Relaxed structures from a DFT study of the aqueous equilibrium [CdF(H2O)5]⁺ ⇌ [CdF(OH)(H2O)3] + H2O + H⁺

They can include metastable forms and fragments. Learned potentials proposed many of the starting structures.

A dissolved species (1 Cd, 1 F, 8 H and 4 O atoms, charge +1, singlet), relaxed in B3LYP-D4 in a continuum of water:
14
pbc="F F F"
Cd -0.5 0.393 0.294
F -2.098 1.664 0.802
O 0.73 -0.964 1.688
O -1.842 -1.51 -0.003
O 0.2 0.231 -1.899
O 1.176 1.985 0.687
H 0.938 2.856 0.329
H 0.626 -1.909 1.488
H 0.046 -0.65 -2.28
H -1.436 -2.163 -0.597
H -2.696 -1.293 -0.412
H 1.151 0.396 -2.011
H 2.02 1.761 0.262
H 1.687 -0.797 1.653

A dissolved species (1 Cd, 1 F, 6 H and 3 O atoms, charge +1, singlet), relaxed in B3LYP-D4 in a continuum of water:
11
pbc="F F F"
Cd -0.12 0.722 0.232
F -0.416 2.678 0.841
O -0.316 -0.972 1.726
O -1.412 -0.143 -1.423
O 1.909 0.13 -0.604
H -0.398 -0.67 2.647
H 0.455 -1.565 1.716
H -2.172 0.416 -1.658
H -1.79 -1.008 -1.188
H 1.837 -0.476 -1.36
H 2.424 0.888 -0.928

A dissolved species (1 Cd, 1 F, 8 H and 4 O atoms, charge +1, singlet), relaxed in B3LYP-D4 in a continuum of water:
14
pbc="F F F"
Cd -0.657 -0.234 0.057
F -2.717 -0.596 0.283
O 0.955 -1.873 -0.049
O -0.638 -0.284 -2.283
O 0.15 1.928 -0.026
O -0.18 -0.248 2.359
H 1.32 -1.995 -0.942
H 1.723 -1.703 0.521
H 0.163 0.114 -2.665
H -1.375 0.222 -2.663
H 0.686 2.158 0.752
H 0.724 2.098 -0.792
H 0.677 0.158 2.573
H -0.832 0.256 2.874

A dissolved species (1 Cd, 1 F, 10 H and 5 O atoms, charge +1, singlet), relaxed in B3LYP-D4 in a continuum of water:
17
pbc="F F F"
Cd -0.132 -0.148 0.349
F -1.007 -0.976 2.114
O 0.882 0.754 -1.579
O -1.973 -0.725 -1.04
O 1.834 0.615 1.431
O -1.09 2.02 0.548
O 0.996 -2.123 -0.334
H -1.033 2.355 1.458
H 1.729 0.665 2.395
H 0.635 -2.905 0.114
H -2.46 -1.487 -0.687
H 1 0.089 -2.278
H -1.688 -1 -1.926
H 1.934 -2.103 -0.084
H 2.073 1.515 1.156
H -2.04 2.004 0.347
H 0.339 1.451 -1.983

A dissolved species (1 Cd, 1 F, 12 H and 6 O atoms, charge +1, singlet), relaxed in B3LYP-D4 in a continuum of water:
20
pbc="F F F"
Cd -0.004 0.51 0.157
F 0.515 2.542 0.542
O 0.402 0.831 -2.315
O 2.305 -0.181 -0.215
O 0.893 -0.193 2.409
O -1.776 0.417 1.844
O -0.476 -1.744 -0.249
O -2.072 1.078 -1.025
H 1.032 1.554 -2.47
H 0.806 0.058 -2.741
H 2.461 -0.478 -1.126
H 2.554 -0.935 0.343
H 1.621 0.391 2.675
H 1.288 -1.078 2.373
H -2.494 -0.2 1.635
H -1.286 0.004 2.574
H 0.126 -2.12 -0.913
H -1.366 -1.87 -0.617
H -1.762 1.009 -1.944
H -2.766 0.406 -0.938

A dissolved species (1 Cd, 1 F, 10 H and 5 O atoms, charge +1, singlet), relaxed in B3LYP-D4 in a continuum of water:
17
pbc="F F F"
Cd -0.561 -0.101 0.185
F -2.555 -0.751 0.6
O -0.97 2.193 0.64
O 0.251 -2.289 -0.279
O 0.166 -0.29 2.433
O -1.026 0.322 -2.101
O 1.653 0.599 -0.261
H -0.242 -1.046 2.887
H -0.339 2.553 1.284
H 2.103 0.005 -0.885
H -1.701 -0.282 -2.452
H 0.446 -2.41 -1.223
H -0.252 0.193 -2.673
H 1.682 1.474 -0.681
H -0.868 2.751 -0.149
H 1.088 -2.477 0.175
H 1.123 -0.443 2.5

A dissolved species (1 Cd, 1 F, 8 H and 4 O atoms, charge +1, singlet), relaxed in B3LYP-D4 in a continuum of water:
14
pbc="F F F"
Cd -0.665 -0.236 0.048
F -2.728 -0.59 0.263
O 0.984 -1.835 -0.075
O -0.646 -0.295 -2.295
O 0.188 1.907 -0.035
O -0.203 -0.261 2.352
H 1.53 -1.776 -0.876
H 1.609 -1.791 0.668
H 0.149 0.115 -2.673
H -1.39 0.193 -2.683
H 0.8 2.094 0.696
H 0.693 2.087 -0.845
H 0.595 0.243 2.583
H -0.917 0.144 2.871

A dissolved species with 12 outer waters (1 Cd, 1 F, 34 H and 17 O atoms, charge +1, singlet), relaxed in B3LYP-D4 in a continuum of water:
53
pbc="F F F"
Cd 0.178 -0.323 0.359
F -0.936 -0.812 2.255
O 1.519 0.121 -1.504
O -1.395 -1.358 -1.045
O 1.97 0.599 1.616
O -0.885 1.757 0.265
O 1.294 -2.437 0.439
H -0.659 2.298 1.062
H 1.597 0.707 2.522
H 0.824 -2.935 1.147
H -1.576 -2.279 -0.71
H 1.145 -0.4 -2.25
H -0.915 -1.477 -1.902
H 2.205 -2.244 0.783
H 2.161 1.524 1.301
H -1.88 1.729 0.229
H 1.375 1.075 -1.719
O -3.575 1.684 0.195
H -3.95 2.503 -0.163
H -3.785 0.984 -0.476
O 0.325 0.833 3.802
H 0.373 0.574 4.733
H -0.239 0.156 3.334
O 3.663 -1.537 1.41
H 4.334 -1.404 0.724
H 3.21 -0.665 1.505
O 0.912 2.76 -1.557
H 0.655 3.373 -2.284
H 0.097 2.543 -1.051
O -1.921 -3.811 -0.052
H -1.447 -3.788 0.813
H -1.478 -4.506 -0.564
O -0.068 3.172 2.462
H 0.031 2.427 3.104
H -0.645 3.824 2.885
O -3.912 -0.382 -1.538
H -2.999 -0.746 -1.426
H -3.97 -0.125 -2.47
O -0.526 -3.355 2.254
H -0.742 -2.393 2.407
H -0.511 -3.79 3.12
O 1.391 -3.797 -1.949
H 0.8 -4.562 -1.881
H 1.359 -3.369 -1.057
O 0.272 -1.671 -3.18
H 0.106 -1.752 -4.131
H 0.69 -2.522 -2.883
O 0.318 4.481 -3.634
H 0.065 5.369 -3.334
H -0.425 4.193 -4.188
O 2.239 3.188 0.852
H 1.474 3.404 1.426
H 1.858 3.16 -0.056

A dissolved species with 12 outer waters (1 Cd, 1 F, 36 H and 18 O atoms, charge +1, singlet), relaxed in B3LYP-D4 in a continuum of water:
56
pbc="F F F"
Cd -0.371 -0.039 0.412
F 0.081 2.096 0.701
O -0.82 -0.166 -2.043
O 1.798 -0.183 -0.711
O 1.285 -0.823 2.109
O -1.587 0.031 2.606
O -1.098 -2.258 0.365
O -2.724 0.713 0.088
H -0.086 0.316 -2.494
H -0.711 -1.117 -2.274
H 1.773 0.407 -1.503
H 2.501 0.163 -0.117
H 2.16 -0.417 1.912
H 1.379 -1.79 1.944
H -2.271 -0.661 2.562
H -1.036 -0.163 3.402
H -1.06 -2.582 -0.567
H -2.051 -2.225 0.633
H -2.961 1.014 -0.82
H -2.912 1.455 0.705
O -3.566 -1.606 1.217
H -4.427 -1.983 0.981
H -3.484 -0.753 0.723
O -3.053 1.267 -2.586
H -2.263 0.673 -2.581
H -3.761 0.751 -3.001
O 2.133 2.869 2.095
H 1.894 2.84 3.033
H 1.309 2.596 1.605
O 0.083 3.457 -1.528
H 0.585 4.272 -1.381
H 0.079 2.987 -0.651
O 2.062 -2.891 -1.203
H 2.05 -1.913 -1.066
H 1.866 -3.248 -0.312
O -0.449 -2.874 -2.203
H 0.506 -3.004 -1.956
H -0.689 -3.584 -2.816
O -2.894 2.426 2.266
H -2.427 1.623 2.597
H -3.746 2.432 2.727
O 0.278 -0.344 4.569
H 0.24 -1.153 5.102
H 0.805 -0.582 3.766
O 2.579 1.884 -5.217
H 2.264 1.326 -5.946
H 3.529 1.695 -5.161
O 1.113 -3.465 1.398
H 0.188 -3.237 1.145
H 1.058 -4.228 1.992
O 1.26 1.386 -2.839
H 0.917 2.243 -2.482
H 1.726 1.571 -3.687
O 3.447 0.657 1.312
H 4.392 0.612 1.519
H 3.107 1.526 1.658

A dissolved species (1 Cd, 1 F, 5 H and 3 O atoms, singlet), relaxed in B3LYP-D4 in a continuum of water:
10
pbc="F F F"
Cd 0.788 -0.455 -0.237
F 0.529 -2.525 -0.376
O 2.21 1.039 -0.602
O -0.042 -0.252 1.967
O -1.283 0.171 -1.202
H 1.829 1.875 -0.292
H -0.852 -0.771 2.103
H -1.713 -0.582 -1.642
H -0.291 0.662 2.182
H -1.174 0.839 -1.9

A dissolved species (1 Cd, 1 F, 3 H and 2 O atoms, singlet), relaxed in B3LYP-D4 in a continuum of water:
7
pbc="F F F"
Cd 0.557 0.585 0.717
F 1.47 2.234 -0.08
O -0.052 -0.686 2.212
O -0.141 -0.283 -1.359
H -0.521 -1.42 1.787
H -0.381 0.414 -1.992
H -0.932 -0.843 -1.285

A dissolved species (1 Cd, 1 F, 5 H and 3 O atoms, singlet), relaxed in B3LYP-D4 in a continuum of water:
10
pbc="F F F"
Cd -0.862 0.459 -0.411
F -2.611 -0.657 -0.161
O 0.453 -1.334 -1.231
O -0.129 2.245 -1.221
O -0.134 0.26 1.835
H 0.802 2.313 -0.961
H 1.39 -1.089 -1.313
H -0.134 -0.661 2.143
H 0.445 -2.101 -0.634
H 0.781 0.565 1.954

A dissolved species (1 Cd, 1 F, 7 H and 4 O atoms, singlet), relaxed in B3LYP-D4 in a continuum of water:
13
pbc="F F F"
Cd 0.193 -0.155 -0.648
F 1.885 -1.407 -0.422
O -1.236 -2.102 -0.253
O -1.098 0.842 -2.002
O 1.674 1.793 -0.575
O -0.278 0.375 1.635
H -0.833 -2.694 0.402
H 2.284 1.76 0.179
H -0.242 -0.415 2.199
H -1.84 0.25 -2.192
H -2.086 -1.841 0.137
H 0.396 0.972 2.001
H 1.182 2.622 -0.461

A dissolved species (1 Cd, 1 F, 5 H and 3 O atoms, singlet), relaxed in B3LYP-D4 in a continuum of water:
10
pbc="F F F"
Cd -0.361 0.467 -0.578
F -2.128 1.435 -0.014
O 0.916 0.236 -2.224
O 0.857 1.007 1.375
O -0.91 -1.663 0.291
H -0.8 -2.367 -0.369
H 1.704 -0.233 -1.91
H 0.754 1.941 1.622
H -1.845 -1.708 0.553
H 1.813 0.884 1.254

A dissolved species (1 Cd, 1 F, 7 H and 4 O atoms, singlet), relaxed in B3LYP-D4 in a continuum of water:
13
pbc="F F F"
Cd 0.186 -0.173 -0.625
F 1.874 -1.424 -0.378
O -1.239 -2.138 -0.293
O -1.128 0.849 -1.937
O 1.698 1.757 -0.591
O -0.294 0.323 1.664
H -0.869 -2.733 0.378
H 2.324 1.714 0.149
H 0.132 -0.319 2.257
H -1.866 0.256 -2.138
H -2.111 -1.886 0.054
H 0.076 1.183 1.923
H 1.218 2.591 -0.463

A dissolved species with 12 outer waters (1 Cd, 1 F, 31 H and 16 O atoms, singlet), relaxed in B3LYP-D4 in a continuum of water:
49
pbc="F F F"
Cd 0.159 0.07 -0.711
F 1.7 -1.135 -1.732
O -0.989 -2.026 -0.53
O -1.73 1.044 -1.134
O 1.422 2.009 -1.159
O 0.713 0.026 1.527
H -0.324 -2.736 -0.387
H 2.351 1.902 -0.845
H -0.123 0.109 2.057
H -1.753 1.208 -2.094
H -1.638 -2.043 0.215
H 1.283 0.793 1.792
H 1.044 2.701 -0.556
O -3.966 -0.159 -0.582
H -3.097 0.321 -0.815
H -4.571 0.537 -0.285
O -1.996 2.557 1.025
H -1.932 1.851 1.7
H -1.937 2.064 0.156
O 2.313 2.13 2.148
H 3.022 2.014 1.466
H 2.758 2.143 3.008
O 0.465 3.728 0.759
H -0.429 3.333 0.929
H 1.061 3.296 1.406
O 3.914 -0.995 -0.286
H 3.143 -1.039 -0.906
H 3.553 -1.4 0.534
O -1.672 0.294 2.745
H -1.766 0.234 3.707
H -2.198 -0.455 2.365
O -1.873 -1.934 -3.156
H -2.792 -2.238 -3.187
H -1.617 -1.998 -2.205
O 3.9 1.646 0.015
H 4.74 2.054 -0.243
H 4.015 0.657 -0.076
O 1.338 -3.443 -0.53
H 1.566 -2.664 -1.104
H 1.557 -4.236 -1.041
O 2.384 -2.206 1.775
H 1.751 -1.452 1.776
H 2.041 -2.797 1.072
O -2.924 -1.652 1.345
H -3.447 -1.124 0.674
H -3.517 -2.338 1.686
O -1.661 0.694 -4.037
H -1.77 -0.246 -3.756
H -2.468 0.902 -4.529

A dissolved species with 12 outer waters (1 Cd, 1 F, 35 H and 18 O atoms, singlet), relaxed in B3LYP-D4 in a continuum of water:
55
pbc="F F F"
Cd 0.589 -0.452 0.269
F 1.75 -2.43 0.353
O 1.258 -0.535 2.684
O 1.61 1.488 0.368
O -1.181 -1.698 1.123
O -1.174 0.845 -0.73
O 0.978 -0.929 -2.042
O 0.127 2.791 2.149
H 0.575 -0.113 3.258
H 1.301 -1.487 2.933
H 2.455 1.352 0.83
H -1.861 -1.098 1.508
H -1.611 -2.207 0.396
H -1.836 0.296 -1.205
H -1.678 1.423 -0.114
H 0.375 -0.528 -2.721
H 0.887 -1.896 -2.155
H -0.012 2.166 2.888
H 0.7 2.296 1.484
O -2.328 2.468 1.156
H -1.438 2.726 1.532
H -2.82 3.286 0.992
O -0.72 0.083 -3.925
H -0.658 1.057 -3.775
H -1.536 -0.2 -3.458
O 0.616 -3.668 -1.575
H 1.113 -3.323 -0.777
H 1.05 -4.489 -1.847
O 1.862 2.617 -1.911
H 2.289 3.473 -1.76
H 1.784 2.171 -0.984
O -0.366 2.785 -3.452
H -1.096 3.12 -2.911
H 0.416 2.762 -2.841
O -0.685 0.791 4.037
H -1.53 0.507 3.614
H -0.82 0.731 4.994
O 3.142 1.095 -3.822
H 2.711 1.655 -3.131
H 3.74 1.698 -4.286
O 3.718 0.622 2.328
H 3.856 1.314 2.991
H 2.85 0.214 2.562
O -1.984 -3.157 -1.065
H -2.537 -3.949 -0.995
H -1.073 -3.47 -1.305
O -2.797 0.117 2.422
H -2.817 0.991 1.961
H -3.705 -0.062 2.709
O 1.523 -3.28 2.782
H 1.664 -3.06 1.819
H 2.387 -3.57 3.109
O -2.765 -0.832 -2.25
H -2.571 -1.728 -1.879
H -3.728 -0.776 -2.338
